Relaxed surfaces of Ag14Te (P4/nmm)

Miller indices refer to the conventional cell with roughly a = 4.2 Å, c = 31.0 Å. A slab's termination, or an adsorbate's site, needn't be the most stable one. Unless it was free, the lattice is the bulk crystal's, which may come from another functional.

A (001) slab (28 Ag and 2 Te atoms), relaxed in r2SCAN+rVV10:
30
Lattice="4.1347 0 0 0 4.1347 0 0 0 42.8062" pbc="T T F"
Te 2.067 0 7.127
Ag 0 2.067 7.39
Ag 0 0 9.433
Ag 2.067 2.067 9.433
Ag 2.067 0 11.438
Ag 0 2.067 11.432
Ag 0 0 13.433
Ag 2.067 2.067 13.433
Ag 2.067 0 15.425
Ag 0 2.067 15.421
Ag 0 0 17.415
Ag 2.067 2.067 17.415
Ag 2.067 0 19.41
Ag 0 2.067 19.403
Ag 0 0 21.403
Ag 2.067 2.067 21.403
Ag 2.067 0 23.404
Ag 0 2.067 23.396
Ag 0 0 25.391
Ag 2.067 2.067 25.391
Ag 2.067 0 27.385
Ag 0 2.067 27.381
Ag 0 0 29.373
Ag 2.067 2.067 29.373
Ag 2.067 0 31.374
Ag 0 2.067 31.369
Ag 0 0 33.373
Ag 2.067 2.067 33.373
Ag 2.067 0 35.416
Te 0 2.067 35.68

A (100) slab (84 Ag and 6 Te atoms), relaxed in r2SCAN+rVV10 with the first 30 atoms held:
90
Lattice="4.1347 0 0 0 31.2606 0 0 0 24.7366" pbc="T T F"
Ag 0 0 11.335
Ag 2.067 1.992 11.335
Ag 0 3.987 11.335
Ag 2.067 5.98 11.335
Ag 0 7.97 11.335
Ag 2.067 9.962 11.335
Ag 0 11.966 11.335
Te 2.067 14.203 11.335
Ag 2.067 17.19 11.335
Ag 0 19.294 11.335
Ag 2.067 21.288 11.335
Ag 0 23.29 11.335
Ag 2.067 25.278 11.335
Ag 0 27.273 11.335
Ag 2.067 29.265 11.335
Ag 2.067 0 13.402
Ag 0 1.995 13.402
Ag 2.067 3.987 13.402
Ag 0 5.982 13.402
Ag 2.067 7.97 13.402
Ag 0 9.973 13.402
Ag 2.067 11.966 13.402
Ag 0 14.07 13.402
Te 0 17.057 13.402
Ag 2.067 19.294 13.402
Ag 0 21.298 13.402
Ag 2.067 23.29 13.402
Ag 0 25.281 13.402
Ag 2.067 27.273 13.402
Ag 0 29.268 13.402
Te 2.067 13.266 6.265
Ag 0 11.796 7.239
Ag 2.067 25.291 7.249
Ag 0 0.004 7.258
Ag 2.067 1.99 7.255
Ag 0 3.986 7.256
Ag 2.067 5.972 7.255
Ag 0 7.962 7.273
Ag 2.067 9.88 7.294
Ag 0 19.448 7.322
Ag 2.067 21.36 7.291
Ag 0 23.31 7.262
Ag 0 27.285 7.253
Ag 2.067 29.274 7.258
Ag 2.067 15.423 7.856
Te 0 17.056 8.868
Ag 0 13.977 9.164
Ag 2.067 0.004 9.281
Ag 0 1.99 9.278
Ag 2.067 3.98 9.279
Ag 0 5.965 9.282
Ag 2.067 7.943 9.294
Ag 0 9.95 9.326
Ag 2.067 11.997 9.252
Ag 2.067 19.267 9.317
Ag 0 21.33 9.318
Ag 2.067 23.327 9.3
Ag 0 25.296 9.272
Ag 2.067 27.282 9.28
Ag 0 29.271 9.279
Ag 0 7.934 15.436
Ag 2.067 9.93 15.418
Ag 0 11.994 15.42
Ag 2.067 21.311 15.41
Ag 0 23.318 15.443
Ag 2.067 1.99 15.457
Ag 0 3.978 15.456
Ag 2.067 5.965 15.464
Ag 0 19.263 15.485
Ag 2.067 25.295 15.455
Ag 0 27.281 15.457
Ag 2.067 29.27 15.458
Ag 0 31.257 15.456
Ag 2.067 17.283 15.572
Te 2.067 14.204 15.869
Ag 0 15.838 16.88
Ag 0 9.901 17.446
Ag 2.067 11.812 17.415
Ag 0 21.381 17.442
Ag 0 1.987 17.479
Ag 2.067 3.975 17.484
Ag 0 5.97 17.487
Ag 2.067 7.951 17.475
Ag 2.067 19.464 17.498
Ag 2.067 23.299 17.463
Ag 0 25.288 17.482
Ag 2.067 27.275 17.481
Ag 0 29.271 17.482
Ag 2.067 31.257 17.479
Te 0 17.995 18.471

A (117) slab (140 Ag and 10 Te atoms), relaxed in r2SCAN+rVV10:
150
Lattice="5.8473 0 0 2.9236 37.3639 0 0 0 25.8931" pbc="T T F"
Te 1.461 10.808 6.791
Ag 4.386 10.932 7.167
Ag 2.914 8.337 7.343
Ag 5.855 8.338 7.343
Ag 1.461 5.892 7.668
Ag 4.384 5.908 7.662
Ag 2.929 3.457 7.91
Ag 5.84 3.457 7.909
Ag 1.46 1.024 8.046
Ag 4.385 1.019 8.045
Te 4.382 13.828 7.998
Ag 2.924 35.93 8.109
Ag 5.846 35.929 8.11
Ag 2.922 30.998 8.212
Ag 5.847 30.999 8.212
Ag 4.384 33.468 8.164
Ag 7.309 33.469 8.159
Ag 2.924 26.052 8.313
Ag 5.847 26.053 8.313
Ag 4.385 28.525 8.261
Ag 7.309 28.525 8.26
Ag 1.46 13.49 8.382
Ag 2.922 21.106 8.422
Ag 5.85 21.106 8.422
Ag 4.386 23.578 8.368
Ag 7.308 23.58 8.367
Ag 2.888 16.181 8.479
Ag 5.886 16.177 8.481
Ag 1.462 18.631 8.483
Ag 4.387 18.64 8.482
Ag 1.461 9.484 9.533
Te 4.386 9.549 9.728
Ag 2.919 6.887 9.904
Ag 5.85 6.887 9.904
Ag 1.461 4.394 10.181
Ag 4.385 4.407 10.194
Ag 2.924 1.93 10.363
Ag 5.847 1.931 10.364
Ag 4.385 36.817 10.432
Ag 7.308 36.814 10.425
Ag 4.385 31.856 10.532
Ag 7.308 31.854 10.53
Ag 2.922 34.335 10.484
Ag 5.848 34.335 10.484
Ag 4.385 26.901 10.632
Ag 7.309 26.896 10.631
Ag 2.923 29.376 10.579
Ag 5.847 29.376 10.58
Ag 4.385 21.944 10.739
Ag 7.31 21.937 10.737
Ag 2.923 24.419 10.686
Ag 5.847 24.42 10.686
Ag 2.944 14.48 10.829
Ag 5.827 14.48 10.83
Ag 1.461 16.956 10.829
Ag 4.387 16.961 10.845
Ag 2.928 19.455 10.794
Ag 5.844 19.457 10.793
Te 1.462 11.991 10.976
Ag 4.385 12.028 11.08
Ag 4.385 7.743 12.238
Te 1.462 7.89 12.254
Ag 2.919 5.268 12.472
Ag 5.851 5.269 12.472
Ag 2.926 0.327 12.741
Ag 5.844 0.327 12.741
Ag 1.462 2.82 12.681
Ag 4.385 2.805 12.687
Ag 2.922 32.718 12.843
Ag 5.849 32.718 12.844
Ag 4.385 35.205 12.79
Ag 7.309 35.209 12.798
Ag 2.924 27.756 12.946
Ag 5.847 27.755 12.947
Ag 4.386 30.234 12.894
Ag 7.309 30.233 12.895
Ag 2.922 22.793 13.049
Ag 5.849 22.794 13.05
Ag 4.385 25.277 12.999
Ag 7.309 25.278 12.998
Ag 4.386 20.306 13.103
Ag 7.309 20.302 13.095
Ag 1.462 15.342 13.206
Ag 4.385 15.327 13.212
Ag 2.921 17.82 13.152
Ag 5.851 17.82 13.152
Ag 2.928 12.879 13.421
Ag 5.843 12.878 13.421
Te 4.385 10.257 13.639
Ag 1.462 10.404 13.655
Ag 1.462 6.119 14.813
Te 4.386 6.157 14.917
Ag 1.461 1.186 15.048
Ag 4.386 1.192 15.064
Ag 2.903 3.667 15.064
Ag 5.867 3.667 15.063
Ag 2.927 36.054 15.1
Ag 5.843 36.056 15.099
Ag 2.924 31.091 15.207
Ag 5.847 31.092 15.207
Ag 4.385 33.567 15.154
Ag 7.309 33.575 15.156
Ag 2.924 26.135 15.313
Ag 5.848 26.135 15.314
Ag 4.386 28.611 15.261
Ag 7.309 28.615 15.262
Ag 2.923 21.176 15.409
Ag 5.849 21.176 15.409
Ag 4.386 23.655 15.361
Ag 7.31 23.658 15.364
Ag 2.923 16.217 15.53
Ag 5.848 16.217 15.529
Ag 1.463 18.697 15.468
Ag 4.386 18.695 15.461
Ag 1.463 13.74 15.699
Ag 4.386 13.754 15.712
Ag 2.929 11.26 15.989
Ag 5.844 11.26 15.989
Te 1.462 8.598 16.165
Ag 4.386 8.663 16.36
Ag 2.96 1.966 17.414
Ag 5.809 1.97 17.412
Ag 4.384 36.871 17.411
Ag 7.309 36.88 17.41
Ag 4.387 4.658 17.511
Ag 4.385 31.933 17.525
Ag 7.31 31.931 17.526
Ag 2.921 34.405 17.471
Ag 5.849 34.405 17.471
Ag 4.386 26.986 17.632
Ag 7.309 26.986 17.633
Ag 2.924 29.458 17.58
Ag 5.847 29.459 17.58
Ag 4.387 22.044 17.729
Ag 7.309 22.042 17.734
Ag 2.924 24.513 17.681
Ag 5.849 24.513 17.681
Ag 1.462 17.128 17.848
Ag 4.387 17.124 17.847
Ag 2.925 19.582 17.783
Ag 5.847 19.581 17.784
Te 1.465 4.32 17.895
Ag 2.919 14.691 17.983
Ag 5.854 14.69 17.984
Ag 1.464 12.24 18.231
Ag 4.387 12.255 18.225
Ag 2.934 9.81 18.55
Ag 5.84 9.809 18.55
Ag 1.461 7.215 18.726
Te 4.386 7.339 19.102

A (118) slab (140 Ag and 10 Te atoms), relaxed in r2SCAN+rVV10:
150
Lattice="5.8473 0 0 0 39.0419 0 0 0 24.3947" pbc="T T F"
Te 4.385 13.451 6.364
Ag 1.462 13.295 6.777
Ag 0.019 15.757 6.881
Ag 2.904 15.757 6.881
Ag 1.462 18.134 7.081
Ag 4.385 18.158 7.075
Te 4.385 8.379 7.156
Ag 0.006 20.574 7.197
Ag 2.918 20.574 7.197
Ag 1.462 23.017 7.321
Ag 4.385 23.013 7.323
Ag 2.924 25.465 7.448
Ag 5.846 25.465 7.448
Ag 1.462 8.416 7.552
Ag 1.462 27.922 7.576
Ag 4.385 27.923 7.577
Ag 2.935 5.921 7.739
Ag 5.836 5.921 7.739
Ag 0.001 30.383 7.707
Ag 2.922 30.383 7.707
Ag 1.462 32.844 7.838
Ag 4.385 32.841 7.842
Ag 2.924 35.294 7.982
Ag 5.846 35.294 7.982
Ag 1.462 3.531 8.081
Ag 4.385 3.517 8.082
Ag 1.462 37.741 8.11
Ag 4.385 37.747 8.112
Ag 0.008 1.122 8.218
Ag 2.916 1.122 8.218
Te 1.462 11.104 8.714
Ag 4.385 10.767 8.953
Ag 2.987 13.63 9.136
Ag 5.784 13.63 9.136
Ag 1.462 16.149 9.288
Ag 4.385 16.172 9.318
Ag 2.928 18.669 9.447
Ag 5.843 18.669 9.447
Ag 1.462 21.151 9.573
Ag 4.385 21.162 9.574
Ag 0.001 23.634 9.699
Ag 2.922 23.634 9.699
Ag 1.462 26.109 9.826
Ag 4.385 26.111 9.826
Ag 4.385 7.032 9.922
Ag 0 28.582 9.954
Ag 2.923 28.582 9.954
Ag 1.462 31.053 10.084
Ag 4.385 31.057 10.086
Te 1.462 7.013 10.184
Ag 0.002 33.529 10.226
Ag 2.921 33.529 10.226
Ag 2.937 4.431 10.351
Ag 5.834 4.431 10.351
Ag 1.462 36.008 10.358
Ag 4.385 36.01 10.367
Ag 0.005 38.491 10.503
Ag 2.919 38.491 10.503
Ag 4.385 1.938 10.571
Ag 1.462 1.957 10.61
Ag 2.928 11.85 11.393
Ag 5.843 11.85 11.393
Ag 1.462 14.335 11.499
Ag 4.385 14.345 11.543
Te 4.385 9.33 11.627
Ag 1.462 9.405 11.69
Ag 0.007 16.844 11.665
Ag 2.916 16.844 11.665
Ag 1.462 19.337 11.8
Ag 4.385 19.338 11.807
Ag 2.924 21.829 11.939
Ag 5.847 21.829 11.939
Ag 1.462 24.305 12.068
Ag 4.385 24.309 12.069
Ag 0.001 26.782 12.197
Ag 2.923 26.782 12.197
Ag 1.462 29.258 12.327
Ag 4.385 29.254 12.326
Ag 2.924 31.734 12.456
Ag 5.847 31.734 12.456
Ag 1.462 34.226 12.594
Ag 4.385 34.225 12.587
Ag 1.462 5.116 12.704
Ag 0.007 36.719 12.73
Ag 2.916 36.719 12.73
Te 4.385 5.191 12.768
Ag 1.462 0.186 12.896
Ag 4.385 0.176 12.852
Ag 2.928 2.671 13.001
Ag 5.843 2.671 13.001
Ag 1.462 12.564 13.785
Ag 4.385 12.583 13.824
Ag 0.005 15.072 13.892
Ag 2.919 15.072 13.892
Ag 2.937 10.09 14.043
Ag 5.834 10.09 14.043
Ag 1.462 17.555 14.037
Ag 4.385 17.553 14.028
Te 1.462 7.508 14.211
Ag 0.002 20.034 14.169
Ag 2.921 20.034 14.169
Ag 1.462 22.51 14.311
Ag 4.385 22.506 14.309
Ag 0 24.981 14.441
Ag 2.923 24.981 14.441
Ag 4.385 7.489 14.472
Ag 1.462 27.454 14.569
Ag 4.385 27.452 14.569
Ag 0.001 29.929 14.696
Ag 2.922 29.929 14.696
Ag 1.462 32.412 14.822
Ag 4.385 32.401 14.821
Ag 2.928 34.894 14.948
Ag 5.843 34.894 14.948
Ag 1.462 37.414 15.107
Ag 4.385 37.391 15.076
Ag 2.987 0.891 15.259
Ag 5.784 0.891 15.259
Ag 4.385 3.754 15.441
Te 1.462 3.417 15.681
Ag 0.008 13.399 16.176
Ag 2.916 13.399 16.176
Ag 1.462 10.99 16.314
Ag 4.385 11.005 16.312
Ag 1.462 15.823 16.285
Ag 4.385 15.816 16.283
Ag 2.924 18.269 16.413
Ag 5.846 18.269 16.413
Ag 1.462 20.719 16.556
Ag 4.385 20.722 16.552
Ag 2.935 8.6 16.655
Ag 5.836 8.6 16.655
Ag 0.001 23.18 16.688
Ag 2.922 23.18 16.688
Ag 1.462 6.105 16.843
Ag 1.462 25.642 16.819
Ag 4.385 25.641 16.818
Ag 2.924 28.098 16.947
Ag 5.846 28.098 16.947
Ag 1.462 30.546 17.073
Ag 4.385 30.55 17.072
Te 4.385 6.142 17.239
Ag 0.006 32.989 17.198
Ag 2.918 32.989 17.198
Ag 1.462 35.429 17.314
Ag 4.385 35.405 17.32
Ag 0.019 37.806 17.514
Ag 2.904 37.806 17.514
Ag 1.462 1.226 17.617
Te 4.385 1.071 18.03

A (116) slab (140 Ag and 10 Te atoms), relaxed in r2SCAN+rVV10 with the first 54 atoms held:
150
Lattice="5.8473 0 0 0 35.846 0 0 0 26.9365" pbc="T T F"
Te 1.462 12.729 11.211
Ag 0 33.6 11.189
Ag 2.924 33.6 11.189
Ag 4.385 12.845 11.276
Ag 1.462 31.145 11.488
Ag 4.385 31.148 11.489
Ag 0 28.692 11.788
Ag 2.924 28.692 11.788
Ag 1.462 26.239 12.088
Ag 4.385 26.237 12.086
Ag 4.385 8.694 12.299
Te 1.462 8.809 12.364
Ag 0 23.785 12.386
Ag 2.924 23.785 12.386
Ag 0 6.143 12.544
Ag 2.924 6.143 12.544
Ag 1.462 21.329 12.685
Ag 4.385 21.331 12.686
Ag 1.462 3.69 12.844
Ag 4.385 3.68 12.839
Ag 0 18.88 12.987
Ag 2.924 18.88 12.987
Ag 0 1.228 13.139
Ag 2.924 1.228 13.139
Ag 1.462 16.428 13.287
Ag 4.385 16.418 13.282
Ag 1.462 34.623 13.439
Ag 4.385 34.625 13.441
Ag 0 13.965 13.581
Ag 2.924 13.965 13.581
Ag 0 32.17 13.739
Ag 2.924 32.17 13.739
Te 4.385 11.299 13.761
Ag 1.462 11.414 13.826
Ag 1.462 29.717 14.039
Ag 4.385 29.715 14.038
Ag 0 27.262 14.337
Ag 2.924 27.262 14.337
Ag 1.462 24.806 14.636
Ag 4.385 24.809 14.637
Ag 1.462 7.263 14.849
Te 4.385 7.379 14.914
Ag 0 22.354 14.936
Ag 2.924 22.354 14.936
Ag 0 4.713 15.094
Ag 2.924 4.713 15.094
Ag 1.462 19.901 15.236
Ag 4.385 19.898 15.234
Ag 1.462 2.25 15.388
Ag 4.385 2.259 15.393
Ag 0 17.449 15.536
Ag 2.924 17.449 15.536
Ag 0 35.643 15.688
Ag 2.924 35.643 15.688
Te 1.462 11.451 6.93
Ag 4.385 11.556 7.179
Ag 2.925 26.503 7.439
Ag 5.846 26.503 7.439
Ag 0.004 8.984 7.491
Ag 2.92 8.984 7.491
Ag 1.462 24.072 7.656
Ag 4.385 24.072 7.657
Ag 1.462 6.531 7.828
Ag 4.385 6.548 7.818
Ag 0.002 21.634 7.953
Ag 2.922 21.634 7.953
Ag 2.929 4.065 8.095
Ag 5.842 4.065 8.095
Te 4.385 14.405 8.161
Ag 1.462 19.195 8.257
Ag 4.385 19.201 8.256
Ag 1.462 1.615 8.376
Ag 4.385 1.611 8.379
Ag 0.038 16.764 8.491
Ag 2.885 16.764 8.491
Ag 1.462 14.122 8.568
Ag 0 35.012 8.671
Ag 2.924 35.012 8.671
Ag 1.462 32.565 8.958
Ag 4.385 32.566 8.953
Ag 0 30.131 9.233
Ag 2.924 30.131 9.233
Ag 1.462 27.71 9.527
Ag 4.385 27.711 9.526
Ag 1.462 10.266 9.646
Te 4.385 10.358 9.851
Ag 0.002 25.193 9.892
Ag 2.921 25.193 9.892
Ag 0.004 7.639 10.034
Ag 2.919 7.639 10.034
Ag 1.462 22.712 10.168
Ag 4.385 22.722 10.169
Ag 1.462 5.127 10.317
Ag 4.385 5.142 10.324
Ag 2.927 20.249 10.477
Ag 5.843 20.249 10.477
Ag 0.001 2.659 10.612
Ag 2.923 2.659 10.612
Ag 1.462 17.765 10.758
Ag 4.385 17.768 10.772
Ag 1.462 0.205 10.91
Ag 4.385 0.206 10.906
Ag 2.932 15.291 10.983
Ag 5.839 15.291 10.983
Ag 1.462 14.961 15.804
Ag 4.385 14.977 15.812
Ag 1.462 33.202 15.97
Ag 4.385 33.21 15.97
Ag 2.929 12.461 16.092
Ag 5.842 12.461 16.092
Te 1.462 9.746 16.271
Ag 2.926 30.764 16.263
Ag 5.845 30.764 16.263
Ag 4.385 9.835 16.474
Ag 1.462 28.317 16.559
Ag 4.385 28.315 16.56
Ag 2.925 25.857 16.858
Ag 5.846 25.857 16.858
Ag 1.462 23.388 17.135
Ag 4.385 23.382 17.133
Ag 4.385 5.912 17.492
Ag -0.001 20.871 17.5
Ag 2.924 20.871 17.5
Ag 2.96 3.291 17.641
Ag 5.811 3.291 17.641
Ag 1.462 18.454 17.794
Ag 4.385 18.45 17.801
Ag 1.462 0.845 17.908
Ag 4.385 0.856 17.908
Te 1.462 5.667 17.892
Ag 0.005 16.009 18.044
Ag 2.918 16.009 18.044
Ag 2.926 34.257 18.211
Ag 5.845 34.257 18.211
Ag 1.462 13.531 18.311
Ag 4.385 13.548 18.302
Ag 1.462 31.819 18.497
Ag 4.385 31.816 18.499
Ag 2.926 11.097 18.637
Ag 5.845 11.097 18.637
Ag 0.001 29.38 18.793
Ag 2.923 29.38 18.793
Ag 1.462 8.511 18.923
Ag 1.462 26.94 19.078
Ag 4.385 26.94 19.082
Te 4.385 8.631 19.178
Ag 0 24.506 19.374
Ag 2.924 24.506 19.374
Ag 1.462 22.075 19.586
Ag 4.385 22.076 19.59

A (102) slab (140 Ag and 10 Te atoms), relaxed in r2SCAN+rVV10:
150
Lattice="4.1347 0 0 0 32.3358 0 0 0 34.5105" pbc="T T F"
Ag 0 19.032 7.168
Ag 2.067 27.027 7.479
Ag 2.067 20.812 7.729
Ag 0 28.912 7.977
Ag 2.067 4.722 8.135
Te 0 16.312 8.107
Ag 0 22.624 8.254
Te 2.067 12.016 8.518
Ag 2.067 30.802 8.491
Ag 0 6.611 8.564
Ag 2.067 24.472 8.731
Ag 0 0.351 9.003
Ag 2.067 8.462 8.993
Ag 2.067 18.21 8.986
Ag 0 26.353 9.26
Ag 2.067 2.227 9.444
Ag 0 10.353 9.376
Ag 0 13.684 9.44
Ag 0 20.139 9.688
Ag 0 4.114 9.938
Ag 2.067 28.326 9.906
Ag 2.067 15.603 10.171
Ag 2.067 22.047 10.238
Ag 0 30.26 10.448
Ag 2.067 6.102 10.527
Ag 0 23.935 10.75
Ag 0 17.574 10.944
Ag 0 8.052 10.995
Ag 2.067 32.185 10.969
Ag 2.067 10.048 11.342
Ag 2.067 25.838 11.286
Ag 0 1.769 11.486
Ag 2.067 19.498 11.596
Ag 0 11.999 11.707
Ag 0 27.753 11.836
Ag 2.067 3.69 11.981
Te 0 14.841 12.207
Ag 0 21.434 12.195
Ag 2.067 29.699 12.397
Ag 0 5.618 12.489
Ag 2.067 23.354 12.74
Ag 2.067 16.971 12.936
Ag 0 31.647 12.942
Ag 2.067 7.58 12.97
Ag 0 25.275 13.258
Ag 0 9.541 13.393
Ag 2.067 1.255 13.463
Ag 0 18.892 13.533
Te 2.067 11.661 13.78
Ag 2.067 27.209 13.803
Ag 0 3.198 13.978
Ag 2.067 20.843 14.135
Ag 0 29.155 14.34
Ag 2.067 14.505 14.418
Ag 2.067 5.147 14.478
Ag 0 22.786 14.689
Ag 2.067 31.115 14.879
Ag 0 7.111 14.967
Ag 0 16.436 14.993
Ag 2.067 24.729 15.226
Ag 0 0.741 15.414
Ag 2.067 9.033 15.435
Ag 2.067 18.331 15.516
Ag 0 26.676 15.746
Ag 2.067 2.703 15.944
Ag 0 10.987 15.896
Ag 0 20.272 16.073
Ag 2.067 28.636 16.288
Ag 0 4.659 16.466
Te 0 13.818 16.498
Ag 2.067 22.226 16.63
Ag 0 30.59 16.816
Ag 2.067 6.584 16.966
Ag 2.067 15.894 17.025
Ag 0 24.189 17.161
Ag 2.067 0.217 17.35
Ag 0 8.511 17.486
Ag 0 17.822 17.544
Ag 2.067 26.151 17.694
Ag 0 2.179 17.88
Te 2.067 10.587 18.012
Ag 2.067 19.746 18.045
Ag 0 28.106 18.222
Ag 2.067 4.133 18.437
Ag 2.067 13.418 18.615
Ag 0 21.703 18.566
Ag 2.067 30.065 18.764
Ag 0 6.074 18.994
Ag 0 15.372 19.075
Ag 2.067 23.665 19.097
Ag 0 32.012 19.284
Ag 2.067 7.97 19.517
Ag 2.067 17.295 19.544
Ag 0 25.626 19.632
Ag 2.067 1.619 19.821
Ag 0 19.259 20.032
Ag 0 9.901 20.092
Ag 2.067 27.586 20.17
Ag 0 3.562 20.375
Ag 2.067 21.207 20.533
Te 0 12.744 20.73
Ag 0 29.532 20.707
Ag 2.067 5.513 20.978
Ag 0 23.151 21.048
Ag 2.067 14.865 21.118
Ag 2.067 31.467 21.252
Ag 0 16.826 21.541
Ag 0 7.435 21.575
Ag 2.067 25.095 21.568
Ag 0 1.052 21.77
Ag 2.067 18.788 22.021
Ag 0 27.042 22.114
Ag 2.067 2.972 22.315
Te 2.067 9.565 22.304
Ag 0 20.716 22.53
Ag 2.067 28.988 22.674
Ag 2.067 12.406 22.804
Ag 0 4.907 22.914
Ag 2.067 22.637 23.024
Ag 0 14.358 23.169
Ag 0 30.903 23.224
Ag 2.067 16.353 23.515
Ag 0 24.556 23.542
Ag 2.067 6.832 23.566
Ag 2.067 0.47 23.76
Ag 0 18.304 23.983
Ag 2.067 26.481 24.063
Ag 0 2.358 24.272
Ag 0 8.803 24.339
Ag 2.067 20.292 24.572
Ag 0 28.416 24.604
Ag 2.067 4.266 24.823
Ag 2.067 10.722 25.07
Ag 2.067 14.052 25.135
Ag 0 22.178 25.066
Ag 2.067 30.388 25.251
Ag 0 6.195 25.525
Ag 0 15.944 25.518
Ag 2.067 24.055 25.508
Ag 0 32.27 25.78
Ag 2.067 17.794 25.946
Te 0 12.39 25.993
Ag 0 25.939 26.019
Ag 2.067 1.782 26.257
Te 2.067 8.094 26.403
Ag 0 19.684 26.376
Ag 2.067 27.83 26.534
Ag 0 3.593 26.781
Ag 0 29.714 27.032
Ag 2.067 5.374 27.342

A (116) slab (140 Ag and 10 Te atoms), relaxed in r2SCAN+rVV10 with the first 52 atoms held:
150
Lattice="5.8473 0 0 0 35.846 0 0 0 26.8498" pbc="T T F"
Ag 0 11.103 11.244
Ag 2.924 11.103 11.244
Te 4.385 8.437 11.424
Ag 0 29.308 11.402
Ag 2.924 29.308 11.402
Ag 1.462 8.553 11.489
Ag 1.462 26.856 11.702
Ag 4.385 26.853 11.701
Ag 0 24.4 12.001
Ag 2.924 24.4 12.001
Ag 1.462 21.945 12.299
Ag 4.385 21.947 12.301
Ag 1.462 4.401 12.512
Te 4.385 4.517 12.577
Ag 0 19.492 12.599
Ag 2.924 19.492 12.599
Ag 0 1.851 12.758
Ag 2.924 1.851 12.758
Ag 1.462 17.039 12.899
Ag 4.385 17.037 12.898
Ag 1.462 35.234 13.052
Ag 4.385 35.243 13.057
Ag 0 14.588 13.2
Ag 2.924 14.588 13.2
Ag 0 32.782 13.352
Ag 2.924 32.782 13.352
Ag 1.462 12.126 13.495
Ag 4.385 12.135 13.5
Ag 1.462 30.333 13.654
Ag 4.385 30.33 13.652
Ag 0 9.672 13.794
Ag 2.924 9.672 13.794
Te 1.462 7.006 13.974
Ag 4.385 7.122 14.039
Ag 0 27.877 13.952
Ag 2.924 27.877 13.952
Ag 1.462 25.422 14.251
Ag 4.385 25.425 14.252
Ag 0 22.969 14.551
Ag 2.924 22.969 14.551
Ag 4.385 20.514 14.849
Ag 1.462 20.516 14.85
Ag 4.385 2.971 15.062
Te 1.462 3.086 15.127
Ag 0 18.062 15.149
Ag 2.924 18.062 15.149
Ag 0 0.421 15.307
Ag 2.924 0.421 15.307
Ag 1.462 15.606 15.447
Ag 4.385 15.609 15.449
Ag 1.462 33.813 15.606
Ag 4.385 33.804 15.601
Te 4.385 7.165 7.166
Ag 1.462 7.283 7.41
Ag 1.462 24.681 7.352
Ag 4.385 24.682 7.35
Ag 0 22.251 7.565
Ag 2.924 22.251 7.565
Ag 2.926 4.699 7.705
Ag 5.845 4.699 7.705
Ag 1.462 19.815 7.854
Ag 4.385 19.815 7.853
Ag 4.385 2.246 8.038
Ag 1.462 2.264 8.028
Ag 2.926 17.378 8.148
Ag 5.845 17.378 8.148
Ag 0.006 35.628 8.305
Ag 2.918 35.628 8.305
Te 1.462 10.13 8.453
Ag 1.462 14.947 8.453
Ag 4.385 14.939 8.453
Ag 1.462 33.177 8.593
Ag 4.385 33.181 8.59
Ag 2.959 12.509 8.701
Ag 5.812 12.509 8.701
Ag 4.385 9.896 8.843
Ag 0 30.734 8.876
Ag 2.924 30.734 8.876
Ag 1.462 28.299 9.14
Ag 4.385 28.3 9.147
Ag 0 25.881 9.441
Ag 2.923 25.881 9.441
Ag 1.462 23.366 9.804
Ag 4.385 23.368 9.804
Ag 4.385 5.971 9.869
Te 1.462 6.068 10.071
Ag 2.926 20.896 10.077
Ag 5.845 20.896 10.077
Ag 2.928 3.348 10.246
Ag 5.843 3.348 10.246
Ag 1.462 18.444 10.378
Ag 4.385 18.435 10.378
Ag 4.385 0.838 10.528
Ag 1.462 0.854 10.536
Ag 0.003 15.99 10.68
Ag 2.92 15.99 10.68
Ag 2.925 34.216 10.825
Ag 5.846 34.216 10.825
Ag 1.462 13.538 10.975
Ag 4.385 13.533 10.96
Ag 1.462 31.761 11.117
Ag 4.385 31.761 11.121
Ag 0.001 13.151 15.727
Ag 2.923 13.151 15.727
Ag 2.927 31.364 15.879
Ag 5.844 31.364 15.879
Ag 1.462 10.684 16.023
Ag 4.385 10.668 16.015
Ag 1.462 28.925 16.178
Ag 4.385 28.916 16.178
Ag 0.005 8.175 16.306
Ag 2.919 8.175 16.306
Te 4.385 5.457 16.48
Ag 0.003 26.473 16.473
Ag 2.921 26.473 16.473
Ag 1.462 5.551 16.683
Ag 1.462 24.015 16.772
Ag 4.385 24.018 16.773
Ag 0 21.545 17.048
Ag 2.924 21.545 17.048
Ag 1.462 19.029 17.413
Ag 4.385 19.031 17.416
Ag 1.462 1.62 17.705
Ag 0 16.616 17.706
Ag 2.924 16.616 17.706
Ag 0.037 34.848 17.855
Ag 2.887 34.848 17.855
Ag 1.462 14.172 17.97
Ag 4.385 14.175 17.965
Te 4.385 1.381 18.097
Ag 1.462 32.414 18.111
Ag 4.385 32.404 18.112
Ag 2.929 11.729 18.25
Ag 5.842 11.729 18.25
Ag 0.003 29.973 18.412
Ag 2.921 29.973 18.412
Ag 4.385 9.249 18.525
Ag 1.462 9.267 18.517
Ag 1.462 27.535 18.706
Ag 4.385 27.536 18.703
Ag 0.002 6.814 18.848
Ag 2.921 6.814 18.848
Ag 2.924 25.096 18.994
Ag 5.847 25.096 18.994
Ag 4.385 4.227 19.135
Ag 1.462 22.66 19.289
Ag 4.385 22.66 19.287
Te 1.462 4.346 19.384
Ag 0.001 20.232 19.502
Ag 2.923 20.232 19.502
